Relaxed surfaces of Cs3Ag3Bi2 (C2/m)

Miller indices refer to the conventional cell with roughly a = 21.8 Å, b = 7.2 Å, c = 8.5 Å, beta = 103.0°. A slab's termination, or an adsorbate's site, needn't be the most stable one. Unless it was free, the lattice is the bulk crystal's, which may come from another functional.

A (401) slab (18 Ag, 12 Bi and 18 Cs atoms), relaxed in r2SCAN with the first 28 atoms held:
48
Lattice="7.2608 0 0 3.6304 21.6785 0 0 0 32.4464" pbc="T T F"
Cs 3.63 21.384 12.419
Cs 7.261 4.786 12.667
Ag 2.018 8.115 12.877
Ag 5.243 8.115 12.877
Bi 7.261 9.785 13.858
Ag 3.63 15.545 14.108
Cs 7.261 15.545 14.108
Bi 7.261 21.305 14.359
Ag 1.613 1.296 15.34
Ag 5.648 1.296 15.34
Cs 3.63 4.626 15.55
Cs 3.63 9.706 15.798
Bi 3.63 13.57 16.046
Cs 3.63 19.267 16.223
Ag 7.261 19.267 16.223
Bi 7.261 3.286 16.4
Cs 7.261 7.15 16.649
Cs 7.261 12.231 16.896
Ag 5.243 15.56 17.107
Ag 9.279 15.56 17.107
Bi 7.261 17.23 18.087
Cs 3.63 1.311 18.338
Ag 7.261 1.311 18.338
Bi 3.63 7.071 18.589
Ag 1.613 8.741 19.569
Ag 5.648 8.741 19.569
Cs 3.63 12.07 19.78
Cs 3.63 17.151 20.027
Cs 3.624 13.907 8.314
Cs 7.26 9.272 9.776
Bi 7.254 13.721 9.985
Ag 3.63 8.637 10.504
Ag 5.309 15.424 11.069
Ag 9.202 15.424 11.067
Cs 7.256 18.654 11.318
Bi 3.63 6.14 11.732
Bi 3.625 17.405 12.041
Ag 7.26 11.923 12.084
Cs 3.63 12.081 12.382
Cs 7.264 5.044 20.179
Bi 3.638 20.977 20.238
Ag 3.633 4.936 20.368
Bi 7.261 10.726 20.532
Ag 1.583 1.388 21.209
Ag 5.691 1.387 21.206
Cs 7.267 19.936 21.244
Bi 3.639 2.948 22.312
Cs 7.269 2.791 24.068

A (401) slab (18 Ag, 12 Bi and 18 Cs atoms), relaxed in r2SCAN with the first 28 atoms held:
48
Lattice="7.2608 0 0 3.6304 21.6785 0 0 0 32.4464" pbc="T T F"
Cs 3.63 21.384 12.419
Cs 7.261 4.786 12.667
Ag 2.018 8.115 12.877
Ag 5.243 8.115 12.877
Bi 7.261 9.785 13.858
Ag 3.63 15.545 14.108
Cs 7.261 15.545 14.108
Bi 7.261 21.305 14.359
Ag 1.613 1.296 15.34
Ag 5.648 1.296 15.34
Cs 3.63 4.626 15.55
Cs 3.63 9.706 15.798
Bi 3.63 13.57 16.046
Cs 3.63 19.267 16.223
Ag 7.261 19.267 16.223
Bi 7.261 3.286 16.4
Cs 7.261 7.15 16.649
Cs 7.261 12.231 16.896
Ag 5.243 15.56 17.107
Ag 9.279 15.56 17.107
Bi 7.261 17.23 18.087
Cs 3.63 1.311 18.338
Ag 7.261 1.311 18.338
Bi 3.63 7.071 18.589
Ag 1.613 8.741 19.569
Ag 5.648 8.741 19.569
Cs 3.63 12.07 19.78
Cs 3.63 17.151 20.027
Cs 3.632 13.772 8.351
Cs 7.26 9.225 9.787
Bi 7.262 13.745 10.005
Ag 3.63 8.669 10.505
Ag 5.284 15.421 11.079
Ag 9.239 15.421 11.08
Cs 7.262 18.639 11.299
Bi 3.63 6.153 11.717
Ag 7.262 11.917 12.076
Bi 3.631 17.424 12.062
Cs 3.631 12.068 12.401
Cs 7.261 5.039 20.171
Bi 3.631 20.981 20.243
Ag 3.63 4.949 20.382
Bi 7.261 10.731 20.51
Ag 1.579 1.389 21.213
Ag 5.683 1.389 21.213
Cs 7.261 19.93 21.232
Bi 3.631 2.952 22.316
Cs 7.261 2.807 24.068

A (40-1) slab (18 Ag, 12 Bi and 18 Cs atoms), relaxed in r2SCAN with the first 28 atoms held:
48
Lattice="7.2608 0 0 3.6304 18.7569 0 0 0 34.5428" pbc="T T F"
Cs 7.261 17.674 13.078
Cs 7.261 13.061 13.491
Ag 5.648 9.74 13.664
Ag 8.873 9.74 13.664
Bi 3.63 17.862 14.654
Ag 3.63 3.515 14.827
Cs 7.261 3.515 14.827
Bi 7.261 7.925 15.001
Ag 5.243 16.046 15.99
Ag 9.279 16.046 15.99
Cs 3.63 12.725 16.164
Cs 3.63 8.113 16.576
Bi 7.261 14.441 17.073
Ag 0 0 17.271
Cs 3.63 0 17.271
Bi 3.63 4.316 17.47
Cs 7.261 10.644 17.966
Cs 7.261 6.032 18.379
Ag 1.613 2.711 18.553
Ag 5.648 2.711 18.553
Bi 3.63 10.832 19.542
Cs 3.63 15.242 19.715
Ag 7.261 15.242 19.715
Bi 7.261 0.895 19.889
Ag 2.018 9.017 20.878
Ag 5.243 9.017 20.878
Cs 3.63 5.696 21.052
Cs 3.63 1.083 21.465
Cs 3.63 4.528 8.525
Bi 7.26 5.987 9.761
Cs 7.26 1.253 11.226
Ag 1.567 4.459 11.481
Ag 5.693 4.458 11.48
Cs 3.631 7.645 11.488
Bi 3.63 2.688 12.203
Ag 7.261 6.863 12.438
Bi 3.63 11.393 12.684
Cs 7.034 12.122 21.348
Ag 3.383 11.579 22.185
Bi 7.333 7.718 22.348
Bi 6.774 15.851 22.498
Ag 4.538 14.086 23.163
Cs 10.583 17.586 23.239
Ag 8.946 14.303 23.375
Ag 8.572 10.009 23.598
Cs 4.435 8.661 24.596
Bi 2.889 12.2 24.86
Cs 6.575 13.344 25.96
